Relaxed structures: Fm-3m K2O(111) on Immm RbO(011)

8 cells of K2O(111) on 7 of RbO(011), with [1-21] along [31-1]; the film is strained by −0.3% and −3.6% in the plane and +2.4% along its normal. The learned potential PET-MAD placed the film on the substrate, for up to three pairs of terminations. DFT then relaxed up to 6 Å on each side of the interface, with the rest of the substrate held and the rest of the film rigid, and the same atoms of each slab alone.

The interface (80 K, 96 O and 56 Rb atoms), relaxed in r2SCAN+rVV10:
232
Lattice="-6.21 -4.6033 0 10.3501 -13.8101 0 0 0 50.4" pbc="T T F"
Rb 4.127 -16.785 7.633
Rb 2.057 -12.182 7.633
Rb 6.197 -12.182 7.633
Rb -0.013 -7.579 7.633
Rb 4.127 -7.579 7.633
Rb -2.083 -2.975 7.633
Rb 2.057 -2.975 7.633
O 4.124 -13.958 8.188
O 8.264 -13.958 8.188
O -2.086 -9.355 8.188
O 2.054 -9.355 8.188
O 6.194 -9.355 8.188
O -4.156 -4.752 8.188
O -0.016 -4.752 8.188
O 4.123 -12.97 9.337
O 8.263 -12.97 9.337
O -2.087 -8.367 9.337
O 2.053 -8.367 9.337
O 6.193 -8.367 9.337
O -4.157 -3.763 9.337
O -0.017 -3.763 9.337
Rb 2.058 -14.766 9.878
Rb 6.199 -14.766 9.878
Rb -0.012 -10.162 9.878
Rb 4.128 -10.162 9.878
Rb -2.082 -5.559 9.878
Rb 2.058 -5.559 9.878
Rb -0.012 -0.956 9.878
Rb 4.14 -12.904 12.2
Rb 8.28 -12.904 12.2
Rb -2.07 -8.301 12.2
Rb 2.07 -8.301 12.2
Rb 6.21 -8.301 12.2
Rb -4.14 -3.698 12.2
Rb 0 -3.698 12.2
O 2.07 -14.71 12.736
O 6.21 -14.71 12.736
O 0 -10.106 12.736
O 4.14 -10.106 12.736
O -2.07 -5.503 12.736
O 2.07 -5.503 12.736
O 0 -0.9 12.736
O 4.14 -18.334 13.893
O 2.07 -13.73 13.893
O 6.21 -13.73 13.893
O 0 -9.127 13.893
O 4.14 -9.127 13.893
O -2.07 -4.524 13.893
O 2.07 -4.524 13.893
Rb 4.14 -15.536 14.429
Rb 2.07 -10.932 14.429
Rb 6.21 -10.932 14.429
Rb -4.14 -6.329 14.429
Rb 0 -6.329 14.429
Rb 4.14 -6.329 14.429
Rb -2.07 -1.725 14.429
Rb 4.14 -18.264 16.741
Rb 2.07 -13.661 16.741
Rb 6.21 -13.661 16.741
Rb 0 -9.058 16.741
Rb 4.14 -9.058 16.741
Rb -2.07 -4.454 16.741
Rb 2.07 -4.454 16.741
O 4.14 -15.466 17.277
O 2.07 -10.863 17.277
O 6.21 -10.863 17.277
O -4.14 -6.26 17.277
O 0 -6.26 17.277
O 4.14 -6.26 17.277
O -2.07 -1.656 17.277
O 4.14 -14.487 18.433
O 8.28 -14.487 18.433
O -2.07 -9.884 18.433
O 2.07 -9.884 18.433
O 6.21 -9.884 18.433
O -4.14 -5.28 18.433
O 0 -5.28 18.433
Rb 6.214 -16.294 18.988
Rb 0.004 -11.673 18.965
Rb 4.151 -11.666 18.968
Rb 8.296 -11.673 18.981
Rb -2.082 -7.097 18.972
Rb 2.069 -7.084 18.966
Rb -0.012 -2.5 18.972
Rb 6.329 -9.72 21.24
Rb 8.331 -14.366 21.296
Rb 4.284 -14.278 21.262
Rb -2.086 -9.876 21.29
Rb 2.13 -9.801 21.259
Rb -4.198 -5.311 21.322
Rb -0.07 -5.339 21.309
O 6.256 -16.153 21.804
O 0.066 -11.617 21.811
O 4.273 -11.535 21.818
O 8.416 -11.493 21.802
O 2.05 -7.09 21.827
O -0.061 -2.489 21.801
O -2.155 -7.136 21.86
O 2.235 -15.083 22.915
O 0.051 -10.618 22.928
O 4.26 -10.511 22.914
O 6.308 -15.204 22.98
O -2.164 -6.174 23.022
O 2.032 -6.107 22.963
O -0.063 -1.551 22.988
Rb -2.167 -3.332 23.399
Rb 4.188 -16.893 23.452
Rb 2.216 -12.295 23.531
Rb -0.022 -7.953 23.535
Rb 4.214 -7.824 23.529
Rb 1.926 -3.398 23.504
Rb 6.372 -12.166 23.554
K 2.69 -14.73 25.618
K 7.12 -14.402 25.625
K 4.472 -10.465 25.64
K 0.15 -10.845 25.655
K 2.047 -6.648 25.697
K -2.28 -7.171 25.786
K -4.937 -4.307 26.03
K -0.472 -3.395 26.02
O 2.431 -12.028 26.535
O 6.782 -11.574 26.512
O -0.018 -8.336 26.634
O 4.311 -7.859 26.575
O 4.999 -15.624 26.754
O 1.851 -4.287 26.79
O -2.564 -4.933 26.972
O -0.861 -1.088 26.986
K 4.775 -13.037 27.515
K 2.258 -9.392 27.541
K 6.614 -8.928 27.49
K -2.071 -9.915 27.616
K 9.075 -12.438 27.669
K -0.226 -5.947 27.776
K -4.643 -6.567 27.908
K -2.952 -2.542 27.894
K 2.465 -11.99 29.433
K 4.979 -15.46 29.524
K 6.806 -11.426 29.472
K -0.065 -8.53 29.523
K 4.31 -7.938 29.456
K -2.631 -5.069 29.642
K 1.773 -4.514 29.585
K -0.877 -1.041 29.635
O 4.789 -12.945 30.437
O 2.236 -9.481 30.422
O 6.614 -8.918 30.412
O 9.167 -12.361 30.497
O -0.316 -6.045 30.499
O 4.073 -5.451 30.453
O -2.971 -2.595 30.559
O 1.472 -2.03 30.551
K 2.745 -14.479 31.43
K 7.144 -13.903 31.43
K 0.158 -11.026 31.43
K 4.556 -10.451 31.43
K -2.43 -7.574 31.43
K 1.969 -6.998 31.43
K -5.017 -4.121 31.43
K -0.619 -3.546 31.43
K 4.803 -12.957 33.28
K 9.202 -12.381 33.28
K 2.216 -9.504 33.28
K 6.615 -8.929 33.28
K -0.372 -6.052 33.28
K 4.027 -5.476 33.28
K -2.959 -2.599 33.28
K 1.44 -2.024 33.28
O 2.739 -14.483 34.228
O 7.138 -13.908 34.228
O 0.152 -11.031 34.228
O 4.55 -10.456 34.228
O -2.436 -7.579 34.228
O 1.963 -7.003 34.228
O -5.023 -4.126 34.228
O -0.625 -3.551 34.228
K 5.074 -15.438 35.175
K 2.486 -11.985 35.175
K 6.885 -11.41 35.175
K -0.101 -8.533 35.175
K 4.298 -7.957 35.175
K -2.689 -5.08 35.175
K 1.71 -4.505 35.175
K -0.877 -1.052 35.175
K 2.733 -14.491 37.025
K 7.132 -13.916 37.025
K 0.146 -11.039 37.025
K 4.545 -10.463 37.025
K -2.442 -7.586 37.025
K 1.957 -7.011 37.025
K -5.029 -4.134 37.025
K -0.63 -3.558 37.025
O 5.064 -15.452 37.951
O 2.477 -12 37.951
O 6.876 -11.424 37.951
O -0.111 -8.547 37.951
O 4.288 -7.972 37.951
O -2.698 -5.095 37.951
O 1.701 -4.519 37.951
O -0.887 -1.067 37.951
K 4.8 -12.961 38.905
K 9.199 -12.386 38.905
K 2.212 -9.509 38.905
K 6.611 -8.933 38.905
K -0.375 -6.056 38.905
K 4.024 -5.481 38.905
K -2.963 -2.604 38.905
K 1.436 -2.028 38.905
K 5.033 -15.487 40.748
K 2.445 -12.035 40.748
K 6.844 -11.459 40.748
K -0.142 -8.582 40.748
K 4.257 -8.007 40.748
K -2.73 -5.13 40.748
K 1.669 -4.554 40.748
K -0.918 -1.102 40.748
O 4.778 -12.985 41.688
O 9.177 -12.409 41.688
O 2.19 -9.532 41.688
O 6.589 -8.957 41.688
O -0.397 -6.08 41.688
O 4.002 -5.505 41.688
O -2.985 -2.627 41.688
O 1.414 -2.052 41.688
K 2.699 -14.536 42.771
K 7.098 -13.96 42.771
K 0.112 -11.083 42.771
K 4.51 -10.508 42.771
K -2.476 -7.631 42.771
K 1.923 -7.055 42.771
K -5.063 -4.178 42.771
K -0.665 -3.603 42.771

The strained slab of Fm-3m K2O(111) alone (80 K and 40 O atoms), relaxed in r2SCAN+rVV10:
120
Lattice="-6.21 -4.6033 0 10.3501 -13.8101 0 0 0 30.24" pbc="T T F"
K 2.788 -14.445 6.624
K 7.186 -13.869 6.624
K 0.2 -10.991 6.623
K 4.599 -10.415 6.623
K -2.388 -7.539 6.625
K 2.009 -6.964 6.624
K -4.975 -4.087 6.625
K -0.577 -3.512 6.624
O 5.1 -15.417 7.651
O 2.513 -11.965 7.65
O 6.911 -11.389 7.651
O -0.075 -8.512 7.651
O 4.323 -7.937 7.651
O -2.663 -5.06 7.651
O 1.736 -4.485 7.651
O -0.852 -1.032 7.652
K 4.847 -12.917 8.587
K 9.245 -12.343 8.589
K 2.26 -9.467 8.589
K 6.659 -8.889 8.586
K -0.328 -6.015 8.59
K 4.07 -5.439 8.587
K -2.915 -2.562 8.589
K 1.481 -1.987 8.589
K 5.074 -15.444 10.43
K 2.485 -11.994 10.432
K 6.884 -11.416 10.431
K -0.102 -8.541 10.43
K 4.297 -7.965 10.43
K -2.689 -5.087 10.43
K 1.711 -4.511 10.43
K -0.878 -1.058 10.431
O 4.816 -12.95 11.375
O 9.215 -12.374 11.375
O 2.229 -9.498 11.375
O 6.627 -8.922 11.375
O -0.359 -6.045 11.375
O 4.04 -5.47 11.375
O -2.946 -2.592 11.375
O 1.452 -2.017 11.375
K 2.745 -14.485 12.323
K 7.144 -13.909 12.323
K 0.157 -11.032 12.323
K 4.556 -10.457 12.323
K -2.43 -7.58 12.323
K 1.969 -7.004 12.323
K -5.018 -4.127 12.323
K -0.619 -3.552 12.323
K 4.803 -12.963 14.174
K 9.202 -12.387 14.174
K 2.216 -9.511 14.174
K 6.614 -8.935 14.174
K -0.372 -6.058 14.174
K 4.027 -5.482 14.174
K -2.959 -2.605 14.174
K 1.439 -2.03 14.174
O 2.739 -14.49 15.121
O 7.138 -13.914 15.121
O 0.151 -11.037 15.121
O 4.55 -10.462 15.121
O -2.436 -7.585 15.121
O 1.963 -7.009 15.121
O -5.024 -4.132 15.121
O -0.625 -3.557 15.121
K 5.074 -15.444 16.068
K 2.486 -11.991 16.068
K 6.885 -11.416 16.068
K -0.101 -8.539 16.068
K 4.298 -7.963 16.068
K -2.689 -5.086 16.068
K 1.71 -4.511 16.068
K -0.877 -1.058 16.068
K 2.733 -14.497 17.918
K 7.132 -13.922 17.918
K 0.146 -11.045 17.918
K 4.544 -10.47 17.918
K -2.442 -7.592 17.918
K 1.957 -7.017 17.918
K -5.029 -4.14 17.918
K -0.631 -3.564 17.918
O 5.064 -15.458 18.845
O 2.477 -12.006 18.845
O 6.875 -11.431 18.845
O -0.111 -8.553 18.845
O 4.288 -7.978 18.845
O -2.698 -5.101 18.845
O 1.701 -4.525 18.845
O -0.887 -1.073 18.845
K 4.8 -12.967 19.799
K 9.198 -12.392 19.799
K 2.212 -9.515 19.799
K 6.611 -8.939 19.799
K -0.375 -6.062 19.799
K 4.023 -5.487 19.799
K -2.963 -2.61 19.799
K 1.436 -2.034 19.799
K 5.033 -15.493 21.642
K 2.445 -12.041 21.642
K 6.844 -11.466 21.642
K -0.142 -8.588 21.642
K 4.256 -8.013 21.642
K -2.73 -5.136 21.642
K 1.669 -4.561 21.642
K -0.919 -1.108 21.642
O 4.778 -12.991 22.582
O 9.177 -12.416 22.582
O 2.19 -9.539 22.582
O 6.589 -8.963 22.582
O -0.397 -6.086 22.582
O 4.002 -5.511 22.582
O -2.985 -2.634 22.582
O 1.414 -2.058 22.582
K 2.699 -14.542 23.665
K 7.098 -13.966 23.665
K 0.111 -11.089 23.665
K 4.51 -10.514 23.665
K -2.476 -7.637 23.665
K 1.923 -7.061 23.665
K -5.064 -4.184 23.665
K -0.665 -3.609 23.665
